Relaxed point defects in Ti6C5 (C2/m)

Each is one defect in a periodic cell, named by the atoms that it adds and removes. Nearby atoms may have rearranged, and its site needn't be the most stable one. Unless it was free, the lattice is the bulk crystal's, which may come from another functional.

Ga in place of one Ti atom (C40GaTi47), relaxed in r2SCAN:
88
Lattice="3.572 0 -10.0083 -10.6329 0 -0.0057 3.5305 9.1807 5.007" pbc="T T T"
Ti -3.422 0.007 -8.841
Ga -6.208 1.578 -8.754
Ti -0.905 1.616 -8.779
C -2.645 1.536 -7.515
C 2.643 1.525 -7.477
C -5.268 3.084 -7.484
C 0.021 3.061 -7.507
Ti -7.174 0.015 -6.2
Ti -1.85 0.003 -6.19
Ti -4.366 1.627 -6.245
Ti 0.952 1.617 -6.225
Ti -1.702 2.984 -6.23
Ti 3.611 2.986 -6.229
Ti -4.508 4.591 -6.183
Ti 0.809 4.595 -6.182
Ti -1.701 6.198 -6.236
Ti 3.612 6.204 -6.229
C -3.528 0.001 -5.007
C 1.784 0.001 -5.002
C -6.188 1.537 -5.02
C -0.872 1.531 -5.004
C -3.528 3.066 -5.005
C 1.788 3.066 -4.997
C -0.872 4.592 -5.002
C 4.441 4.594 -4.998
C -3.529 6.119 -5.008
C 1.785 6.123 -5.001
C -0.876 7.66 -5.005
C 4.444 7.655 -5.001
Ti -5.21 0.004 -3.83
Ti 0.106 0 -3.821
Ti -8.015 1.616 -3.775
Ti -2.697 1.611 -3.779
Ti -5.353 2.985 -3.776
Ti -0.043 2.981 -3.773
Ti -2.551 4.594 -3.82
Ti 2.761 4.594 -3.814
Ti -5.36 6.204 -3.774
Ti -0.041 6.206 -3.772
Ti -2.701 7.577 -3.786
Ti 2.617 7.575 -3.772
Ti 5.432 9.179 -3.826
C -4.417 1.534 -2.506
C 0.899 1.53 -2.489
C -7.079 3.06 -2.507
C -1.759 3.056 -2.5
C -1.765 6.126 -2.503
C 3.557 6.124 -2.498
C -4.418 7.665 -2.51
C 0.896 7.652 -2.499
Ti -3.629 0 -1.185
Ti -6.13 1.613 -1.239
Ti -0.814 1.623 -1.213
Ti -3.482 2.983 -1.231
Ti 1.836 2.962 -1.209
Ti -6.291 4.594 -1.186
Ti -0.978 4.597 -1.177
Ti -3.485 6.21 -1.232
Ti 1.827 6.205 -1.227
Ti -0.829 7.576 -1.229
Ti 4.483 7.57 -1.223
C -5.306 0 -0.005
C -7.924 1.513 -0.033
C -2.642 1.533 0.005
C -5.308 3.064 0
C -0.005 3.092 -0.034
C -7.976 4.579 0.001
C -2.659 4.596 0
C -5.313 6.122 -0.004
C 0.003 6.125 0.004
C -2.656 7.656 -0.002
C 2.66 7.65 0.003
Ti -7.139 2.97 1.217
Ti -1.807 2.973 1.236
Ti -4.334 4.594 1.183
Ti 0.978 4.569 1.185
Ti -7.141 6.2 1.223
Ti -1.827 6.209 1.227
Ti -4.482 7.575 1.224
Ti 0.832 7.568 1.23
C -3.549 6.125 2.503
C 1.768 6.122 2.503
C -6.207 7.65 2.497
C -0.89 7.65 2.504
Ti -2.612 7.568 3.774
Ti 2.7 7.56 3.772
Ti -5.422 9.172 3.817
C -7.114 9.138 4.976

Ga in place of one C atom (C39GaTi48), relaxed in r2SCAN:
88
Lattice="3.572 0 -10.0083 -10.6329 0 -0.0057 3.5305 9.1807 5.007" pbc="T T T"
Ti -6.065 1.619 -8.912
Ti -3.413 0.001 -8.835
Ti -0.896 1.61 -8.779
C -2.637 1.528 -7.509
Ga 2.679 1.488 -7.506
C -5.285 3.065 -7.514
C 0.01 3.065 -7.504
Ti -1.862 0.001 -6.183
Ti -4.379 1.61 -6.239
Ti -1.736 3 -6.237
Ti -4.479 4.596 -6.192
Ti 0.811 4.579 -6.187
Ti -1.699 6.195 -6.229
Ti 3.607 6.184 -6.245
Ti 0.79 1.619 -6.106
Ti 3.689 3.108 -6.116
C -6.176 1.53 -4.973
C -0.907 1.542 -4.97
C -3.528 3.062 -5.001
C 1.774 3.072 -4.977
C -6.165 4.609 -4.977
C -0.877 4.6 -4.999
C -3.523 6.119 -5.01
C 1.784 6.118 -5.003
C 4.435 7.618 -5.045
C -0.869 7.653 -5.005
Ti 5.343 9.056 -3.969
Ti -8.019 1.617 -3.774
Ti -2.703 1.616 -3.778
Ti -5.343 2.979 -3.758
Ti -2.558 4.599 -3.823
Ti 2.756 4.604 -3.797
Ti -5.348 6.183 -3.77
Ti -0.045 6.205 -3.778
Ti -2.706 7.591 -3.773
Ti 2.611 7.561 -3.78
Ti -0.048 3.006 -3.747
C -4.423 1.525 -2.505
C 0.893 1.53 -2.502
C -7.075 3.065 -2.501
C -1.772 3.065 -2.509
C -1.763 6.131 -2.506
C 3.549 6.131 -2.498
C -4.423 7.647 -2.505
C 0.893 7.655 -2.502
Ti -3.504 2.979 -1.252
Ti 1.834 3.006 -1.257
Ti -6.144 1.616 -1.232
Ti -0.827 1.617 -1.235
Ti -6.289 4.599 -1.187
Ti -0.97 4.604 -1.207
Ti -3.499 6.183 -1.239
Ti 1.83 6.205 -1.226
Ti -0.825 7.561 -1.224
Ti 4.492 7.591 -1.231
Ti -3.557 9.056 -1.035
C -7.94 1.542 -0.04
C -2.671 1.53 -0.037
C -5.319 3.062 -0.009
C 0.012 3.072 -0.027
C -2.682 4.609 -0.033
C 2.663 4.6 -0.005
C -5.324 6.119 0
C 0.002 6.118 -0.001
C -2.649 7.618 0.041
C 2.655 7.653 0.001
C -5.318 9.17 0.037
C -0.001 9.177 0.003
Ti -1.903 3.108 1.111
Ti -7.111 3 1.227
Ti -4.368 4.596 1.182
Ti 0.975 4.579 1.183
Ti -7.148 6.195 1.219
Ti -1.821 6.184 1.241
Ti -4.499 7.548 1.25
Ti 0.833 7.564 1.228
Ti -1.669 9.178 1.207
Ti 3.625 9.171 1.209
C -3.552 6.116 2.508
C 1.766 6.116 2.497
C -6.209 7.637 2.499
C -0.893 7.636 2.502
Ti 2.713 7.548 3.754
Ti -2.619 7.564 3.776
Ti -5.411 9.171 3.795
Ti -0.117 9.178 3.797
C -1.785 9.177 5.002
C 3.532 9.17 4.967
